Relaxed point defects in Nd2AgHg3 (Fmmm)

Each is one defect in a periodic cell, named by the atoms that it adds and removes. Nearby atoms may have rearranged, and its site needn't be the most stable one. Unless it was free, the lattice is the bulk crystal's, which may come from another functional.

One interstitial H atom (Ag2HHg6Nd4), relaxed in r2SCAN with the lattice free:
13
Lattice="-0.0001 9.8122 0 -3.6562 14.7182 -0.0215 0.0542 -14.7182 8.3974" pbc="T T T"
Nd -1.796 9.82 0.381
Hg -3.598 12.279 1.459
Hg -3.598 17.173 1.459
Ag -3.367 14.726 2.848
Hg -0.463 4.914 2.96
H -1.647 9.82 3.005
Nd -1.8 2.114 4.199
Nd -1.8 7.713 4.199
Ag -0.249 -4.898 5.736
Hg -3.261 4.914 5.659
Hg -3.594 2.428 7.001
Hg -3.594 7.399 7.001
Nd -1.756 0.008 8.341

One Hg vacancy (Ag8Hg23Nd16, net moment 3.7 μB), relaxed in r2SCAN:
47
Lattice="0 -9.8633 0 0 4.9317 8.5476 -14.0387 0 0" pbc="T T T"
Nd -12.301 -9.857 0.008
Nd -12.29 -4.96 0.008
Nd -1.781 -4.964 0.02
Nd -5.283 -0.019 0.005
Hg -10.475 -7.37 1.441
Hg -7.039 -7.44 1.439
Hg -3.6 -7.371 1.441
Hg -10.564 -2.511 1.444
Hg -3.51 -2.512 1.444
Hg -7.04 -2.44 1.444
Hg -0.019 -2.444 1.456
Hg -0.005 -5.064 2.815
Ag -10.578 -4.943 2.846
Ag -3.532 -4.944 2.846
Ag -7.063 -0.004 2.845
Ag -0.043 0.052 2.813
Hg -7.022 -4.943 2.886
Hg -10.589 -0.003 2.883
Hg -3.437 -0.003 2.882
Nd -1.783 -7.382 4.265
Nd -12.275 -2.457 4.271
Nd -8.798 -2.479 4.271
Nd -1.799 -2.487 4.274
Nd -5.277 -2.45 4.266
Nd -5.273 2.436 4.276
Nd -12.292 2.456 4.261
Nd -8.803 2.467 4.281
Ag -14.034 -4.905 5.678
Hg -10.593 -4.934 5.655
Ag -7.014 -4.94 5.692
Hg -3.53 -4.937 5.655
Ag -10.554 -0.006 5.696
Hg -7.054 -0.012 5.655
Ag -3.486 -0.008 5.695
Hg -0.032 -0.023 5.658
Hg -7.035 -2.514 7.102
Hg -10.575 -2.436 7.102
Hg -3.503 -2.437 7.102
Hg -10.581 2.424 7.103
Hg -3.497 2.421 7.102
Hg -7.035 2.493 7.1
Hg -0.017 2.508 7.094
Hg -0.017 -2.51 7.249
Nd -1.778 -4.931 8.533
Nd -8.809 0.001 8.542
Nd -5.265 -0.001 8.531
Nd -8.793 4.914 8.533
